Relaxed structures: Ia-3d Y3Al5O12(110) on P-4m2 InGaAs2(112) [zincblende (110)]

1 cell of Y3Al5O12(110) on 2 of InGaAs2(112), with [1-11] along [20-1]; the film is strained by −1.8% and −2.5% in the plane and +1.5% along its normal. The learned potential PET-MAD placed the film on the substrate, for up to three pairs of terminations. DFT then relaxed up to 6 Å on each side of the interface, with the rest of the substrate held and the rest of the film rigid, and the same atoms of each slab alone.

The interface (50 Al, 44 As, 22 Ga, 22 In, 120 O and 30 Y atoms), relaxed in r2SCAN+rVV10:
288
Lattice="5.8388 8.3214 0 -5.8388 8.3214 0 0 0 57.6" pbc="T T F"
As -1.529 9.999 6.598
As 4.31 9.999 6.598
As -1.758 6.077 6.759
As 4.081 6.077 6.759
In -0.413 3.92 7.337
In -0.413 12.241 7.337
Ga -0.419 8.002 7.403
Ga 5.42 8.002 7.403
Ga -2.912 5.968 8.949
Ga 2.927 5.968 8.949
As -4.373 7.96 8.939
As 1.466 7.96 8.939
In -2.896 10.122 8.873
In 2.943 10.122 8.873
As 1.476 3.971 9.108
As 1.476 12.292 9.108
As -1.469 5.916 10.99
As -1.469 14.237 10.99
Ga -0.017 3.903 11.103
In -0.018 8.094 11.108
As -1.506 10.242 11.132
As 4.333 10.242 11.132
Ga -0.017 12.225 11.103
In -0.018 16.416 11.108
As 1.46 3.852 13.079
As 1.46 12.174 13.079
In -2.919 6.018 13.162
In 2.919 6.018 13.162
As -4.379 8.183 13.246
As 1.46 8.183 13.246
Ga -2.919 10.178 13.162
Ga 2.919 10.178 13.162
In 0 3.969 15.243
Ga 0 8.13 15.243
As -1.46 10.125 15.159
As 4.379 10.125 15.159
In 0 12.291 15.243
Ga 0 16.451 15.243
As -1.46 6.135 15.326
As -1.46 14.456 15.326
As -4.379 8.077 17.239
As 1.46 8.077 17.239
Ga -2.919 6.082 17.323
Ga 2.919 6.082 17.323
In -2.919 10.242 17.323
In 2.919 10.242 17.323
As 1.46 4.086 17.407
As 1.46 12.408 17.407
As -1.46 6.028 19.319
As -1.46 14.35 19.319
Ga 0 4.033 19.403
In 0 8.194 19.403
Ga 0 12.354 19.403
In 0 16.515 19.403
As -1.46 10.359 19.487
As 4.379 10.359 19.487
As 1.46 3.98 21.399
As 1.46 12.301 21.399
In -2.919 6.145 21.483
In 2.919 6.145 21.483
Ga -2.919 10.306 21.483
Ga 2.919 10.306 21.483
As -4.379 8.311 21.567
As 1.46 8.311 21.567
As 4.383 10.262 23.432
As -1.517 10.183 23.542
In -0.064 12.342 23.514
In 0.025 4.086 23.568
As -1.469 6.238 23.621
Ga -0.001 8.227 23.562
Ga -5.806 8.303 23.636
As -1.389 14.596 23.605
Ga -3.159 6.292 25.423
As 1.62 4.223 25.644
Ga 3.06 6.231 25.614
As 1.524 8.157 25.551
In 3.004 10.296 25.627
As 1.465 12.458 25.643
In -2.999 10.237 25.736
As -4.6 8.184 25.856
Ga -0.135 4.27 27.321
As -1.767 6.095 27.347
Ga -0.301 12.482 27.261
In -0.223 8.196 27.477
As -1.294 2.08 27.64
As -1.496 14.489 27.763
As -1.401 10.434 27.933
In -5.736 8.24 28.604
O 0.726 5.135 28.918
O 0.288 7.636 29.537
Al -0.866 5.976 29.562
Y 2.186 6.708 29.598
O 0.122 1.684 30.054
O -1.338 4.179 30.139
O 1.414 10.368 30.301
Al -2.115 10.235 30.353
Y 3.732 10.396 30.462
O -2.678 11.882 30.504
Y 0.872 3.623 30.595
O 0.359 15.772 30.58
Al 0.849 11.911 30.688
O -3.31 9.105 30.842
O -1.749 6.546 30.92
O 1.97 13.152 30.887
O 2.585 8.315 31.168
O 2.019 5.557 31.44
Al -5.049 9.024 31.489
Al 0.827 9.014 31.466
O -0.865 9.742 31.513
Al -2.147 4.924 31.654
O -0.435 12.467 31.691
Al -2.168 13.066 31.764
O 4.846 9.289 32.244
O -0.331 4.65 32.384
O 3.353 11.539 32.412
Y 0.793 14.354 32.351
O 1.177 2.372 32.467
O 4.282 6.345 32.468
O 0.292 7.569 32.519
Y -2.14 8.024 32.459
Al 3.703 8.018 32.532
Al 0.804 5.907 32.678
O -4.455 8.089 33.042
O -2.796 5.86 33.132
O 1.186 9.868 33.147
O -2.481 12.365 33.37
Y -0.653 2.778 33.729
Al 2.275 11.122 33.718
Al -3.585 11.065 33.77
Y -0.63 11.102 33.764
O -2.443 9.824 34.141
O 3.137 8.068 34.227
O 1.153 12.359 34.159
O 1.422 5.861 34.318
Al -2.127 5.936 34.744
Al -5.004 7.978 34.72
O 0.2 14.675 34.747
Y 3.762 5.947 34.782
O -1.476 7.556 34.774
Y 0.808 8.001 34.752
O 3.344 10.693 35.027
O -0.366 0.875 35.136
O 1.177 3.189 35.057
O -0.932 4.703 35.143
O -0.363 9.731 35.666
O -0.926 12.502 35.666
Al 0.815 4.874 35.836
Al -2.104 9.035 35.836
Al 3.735 9.034 35.836
Al 0.815 13.196 35.835
O -3.283 5.57 36.007
O -3.845 8.341 36.007
O 2.552 5.057 36.542
O 1.997 8.851 36.542
O 0.444 6.543 36.672
O 4.106 7.363 36.672
Y 0.818 1.747 36.912
Y -2.106 3.841 36.912
Al 0.805 10.07 36.926
O -2.705 10.526 36.86
O 1.415 11.705 36.861
Al -2.093 12.161 36.926
O 0.22 3.902 37.384
O 4.328 10.005 37.383
O -1.743 8.235 37.539
O 0.456 13.997 37.539
Y -3.564 6.954 37.985
Al -0.639 6.955 37.985
Y 2.274 6.954 37.989
Al -0.649 15.276 37.985
O -1.745 5.679 38.434
O -5.384 8.231 38.434
O 0.229 10.01 38.592
O -1.516 12.219 38.592
Al 0.807 3.838 39.047
Al 3.743 10.071 39.047
O 1.419 2.201 39.109
Y -2.106 10.067 39.059
O 3.131 11.709 39.109
Y 0.817 12.164 39.06
O 4.116 6.544 39.303
O 0.435 7.365 39.302
O 1.998 5.063 39.429
O 2.552 8.845 39.428
O -3.846 5.575 39.967
O -3.282 8.334 39.966
Al -2.104 4.874 40.136
Al -5.023 9.034 40.137
Al 0.815 9.036 40.136
Al -2.104 13.196 40.137
O -0.927 1.416 40.307
O -0.363 4.174 40.307
O -0.921 9.225 40.844
O -0.368 13.004 40.845
O 1.197 10.704 40.971
O -2.485 11.527 40.971
Y 0.814 5.907 41.214
O -1.5 6.362 41.164
Al -2.112 7.999 41.227
Y 3.737 8.004 41.213
Al 0.823 14.232 41.226
O 0.211 15.869 41.164
O 3.148 5.85 41.682
O 1.403 8.059 41.682
O -2.465 4.07 41.84
O -4.663 9.838 41.839
Y -0.644 2.793 42.287
Al -3.559 11.115 42.289
Y -0.645 11.114 42.285
Al 2.27 11.115 42.29
O 1.175 4.072 42.734
O 3.375 9.836 42.735
O -2.699 8.063 42.889
O 1.408 14.168 42.89
Al 3.724 5.91 43.347
Al 0.826 7.999 43.348
Y -2.103 5.908 43.361
O 0.215 6.365 43.412
O 4.336 7.544 43.413
Y -5.025 8.002 43.361
O -2.476 10.704 43.602
O 1.186 11.526 43.602
O -0.368 9.217 43.73
O -0.922 13.011 43.731
O -0.363 1.41 44.267
O -0.926 4.18 44.267
Al 0.815 4.874 44.436
Al -2.104 9.034 44.437
Al 3.735 9.035 44.437
Al 0.815 13.195 44.437
O 2.556 5.57 44.608
O 1.994 8.341 44.608
O -3.287 5.057 45.143
O -3.842 8.851 45.143
O -1.733 7.363 45.273
O 0.444 14.865 45.274
O 1.483 3.363 45.532
Al -2.106 3.838 45.524
O 3.111 10.521 45.488
Y -2.056 12.141 45.466
Al 0.792 1.731 45.565
Y 0.826 10.059 45.557
O 0.235 12.196 45.998
O 0.441 5.653 46.094
O 4.074 8.201 46.104
O -1.572 10.069 46.089
Y 2.274 6.92 46.499
Al -0.658 15.265 46.539
Al -0.67 6.911 46.575
Y -3.565 6.99 46.648
O 0.493 8.158 46.947
O -1.738 13.926 46.943
O 0.136 1.669 47.196
O -1.497 3.947 47.153
Y 0.71 3.888 47.631
Y 3.671 10.165 47.744
Al 0.802 12.142 47.715
Al -2.042 10.003 47.814
O 1.366 10.466 47.778
O -1.734 6.579 47.891
O 0.289 15.681 47.936
O 1.976 13.419 47.998
O -3.345 8.864 48.063
O 2.053 5.58 48.435
O -2.704 11.595 48.396
O 2.585 8.304 48.496
Al -1.994 13.303 48.646
Al 0.768 8.757 48.663
Al -2.162 5.005 48.821
Al -5.068 9 48.799
O -0.847 9.397 48.884
O -0.355 12.622 48.906
O -0.38 4.85 49.43
O 0.939 2.404 49.478
O 3.473 11.571 49.496
Al 3.801 7.826 49.607
O 4.787 9.221 49.679
Y 0.889 14.326 49.826
Al 1.054 5.804 49.914
O 4.238 6.237 49.942
O 0.609 7.493 50.007
Y -2.259 8.111 50.113
O -4.518 8.03 50.222
O -2.812 5.897 50.3
Al -3.398 11.293 50.254
Y -0.692 3.043 50.646
O 1.746 4.475 50.914
O -2.571 10.046 51.026

The strained slab of Ia-3d Y3Al5O12(110) alone (50 Al, 120 O and 30 Y atoms), relaxed in r2SCAN+rVV10:
200
Lattice="5.8388 8.3214 0 -5.8388 8.3214 0 0 0 35.84" pbc="T T F"
O 0.678 5.58 6.894
Al -0.536 6.604 7.589
Y 2.318 6.83 7.633
O 0.508 7.987 7.745
O -0.005 1.748 7.925
O -1.522 4.031 7.96
O 1.409 10.432 8.246
O -2.673 11.895 8.238
Y 0.654 3.732 8.288
Y 3.736 10.351 8.477
O -1.827 6.62 8.645
Al -2.354 10.256 8.607
O -3.45 8.983 8.736
Al 0.921 11.968 8.716
O 1.863 13.359 8.764
O 2.66 8.317 9.146
O -0.323 15.861 9.068
O 2.026 5.527 9.304
Al 0.801 9.005 9.34
Al -2.214 4.965 9.391
Al -5.212 9.09 9.362
O -0.966 9.724 9.474
O -0.467 12.423 9.61
Al -2.205 12.998 9.694
O -0.392 4.725 10.143
O 1.194 2.467 10.256
Al 3.999 7.941 10.33
O 4.779 9.524 10.29
O 3.228 11.635 10.281
O 0.259 7.543 10.415
Y -2.201 7.989 10.445
Y 0.697 14.375 10.384
Al 0.812 5.89 10.565
O 4.167 6.173 10.551
O -2.768 5.892 10.988
O -4.474 8.143 10.996
O 1.135 9.869 11.046
O -2.52 12.256 11.254
Y -0.683 2.89 11.616
Al 2.246 11.111 11.618
Al -3.641 11.003 11.657
Y -0.659 11.097 11.72
O -2.476 9.783 12.048
O 3.206 8.066 12.101
O 1.134 12.37 12.065
O 1.401 5.839 12.209
Al -2.144 5.937 12.639
Y 0.844 8.01 12.621
Y 3.727 5.963 12.713
O -1.478 7.552 12.684
Al -5.031 8.009 12.659
O 0.195 14.695 12.69
O 1.155 3.184 12.949
O 3.332 10.718 12.924
O -0.939 4.724 13.044
O -0.371 0.914 13.068
O -0.369 9.73 13.575
O -0.932 12.5 13.575
Al 0.809 4.872 13.745
Al -2.11 9.034 13.745
Al 3.729 9.033 13.745
Al 0.809 13.194 13.744
O -3.289 5.569 13.916
O -3.851 8.34 13.916
O 2.546 5.056 14.452
O 1.991 8.849 14.451
O 0.438 6.542 14.582
O 4.1 7.362 14.581
Y 0.812 1.746 14.821
Y -2.112 3.84 14.821
Al 0.799 10.069 14.835
O -2.711 10.525 14.769
O 1.409 11.704 14.77
Al -2.099 12.159 14.835
O 0.213 3.901 15.293
O 4.321 10.004 15.292
O -1.749 8.234 15.449
O 0.45 13.995 15.448
Y -3.57 6.953 15.894
Al -0.645 6.954 15.894
Y 2.268 6.952 15.898
Al -0.655 15.275 15.894
O -1.751 5.678 16.343
O -5.39 8.23 16.343
O 0.223 10.009 16.501
O -1.522 12.218 16.501
O 1.413 2.2 17.018
Al 0.801 3.837 16.956
Y -2.113 10.066 16.968
Al 3.736 10.07 16.956
O 3.125 11.707 17.018
Y 0.811 12.163 16.969
O 4.11 6.543 17.212
O 0.429 7.364 17.211
O 1.992 5.062 17.338
O 2.546 8.843 17.337
O -3.852 5.574 17.875
O -3.288 8.333 17.875
Al -2.11 4.873 18.045
Al -5.029 9.033 18.046
Al 0.809 9.034 18.045
Al -2.111 13.195 18.046
O -0.933 1.415 18.216
O -0.369 4.172 18.216
O -0.927 9.224 18.753
O -0.374 13.003 18.754
O 1.19 10.702 18.88
O -2.491 11.525 18.88
Y 0.808 5.905 19.123
O -1.507 6.361 19.073
Al -2.118 7.998 19.136
Y 3.731 8.002 19.122
Al 0.816 14.23 19.136
O 0.205 15.867 19.073
O 3.142 5.849 19.591
O 1.397 8.057 19.591
O -2.472 4.069 19.749
O -4.67 9.837 19.748
Y -0.65 2.792 20.195
Al -3.565 11.113 20.198
Y -0.651 11.113 20.194
Al 2.264 11.114 20.199
O 1.169 4.071 20.643
O 3.368 9.835 20.644
O -2.705 8.062 20.798
O 1.402 14.167 20.799
Y -2.109 5.906 21.27
Al 3.718 5.908 21.256
O 0.209 6.364 21.321
O 4.33 7.543 21.322
Y -5.031 8 21.27
Al 0.82 7.998 21.257
O -2.482 10.703 21.511
O 1.18 11.525 21.511
O -0.374 9.216 21.639
O -0.928 13.01 21.64
O -0.369 1.408 22.176
O -0.932 4.179 22.176
Al 0.809 4.873 22.345
Al -2.11 9.033 22.346
Al 3.729 9.034 22.347
Al 0.809 13.194 22.346
O 2.55 5.569 22.517
O 1.988 8.34 22.517
O -3.293 5.056 23.052
O -3.848 8.849 23.052
O -1.739 7.362 23.182
O 0.438 14.864 23.183
O 1.477 3.362 23.441
Al -2.112 3.837 23.433
O 3.105 10.52 23.397
Y -2.062 12.14 23.375
Al 0.786 1.73 23.474
Y 0.82 10.058 23.466
O 0.229 12.195 23.907
O 0.435 5.652 24.003
O 4.068 8.2 24.013
O -1.578 10.068 23.998
Y 2.268 6.919 24.408
Al -0.664 15.264 24.448
Al -0.676 6.91 24.484
Y -3.571 6.989 24.557
O 0.487 8.157 24.856
O -1.744 13.925 24.852
O 0.13 1.668 25.105
O -1.503 3.946 25.062
Y 0.704 3.887 25.54
Al 0.796 12.141 25.624
Al -2.048 10.002 25.724
Y 3.665 10.164 25.653
O 1.36 10.464 25.687
O -1.74 6.578 25.8
O 0.283 15.68 25.845
O 1.97 13.418 25.907
O -3.351 8.863 25.972
O 2.046 5.579 26.345
O -2.71 11.594 26.305
O 2.579 8.302 26.405
Al 0.762 8.756 26.572
Al -2 13.302 26.555
Al -2.168 5.003 26.73
Al -5.074 8.999 26.708
O -0.853 9.396 26.793
O -0.361 12.62 26.815
O -0.386 4.848 27.339
O 0.933 2.402 27.387
O 3.466 11.57 27.405
Al 3.795 7.825 27.516
O 4.781 9.22 27.588
Y 0.883 14.325 27.735
Al 1.048 5.803 27.823
O 4.231 6.236 27.851
O 0.603 7.492 27.916
Y -2.265 8.11 28.022
O -4.524 8.028 28.131
O -2.818 5.895 28.209
Al -3.404 11.292 28.163
Y -0.699 3.042 28.555
O 1.74 4.473 28.823
O -2.577 10.045 28.935
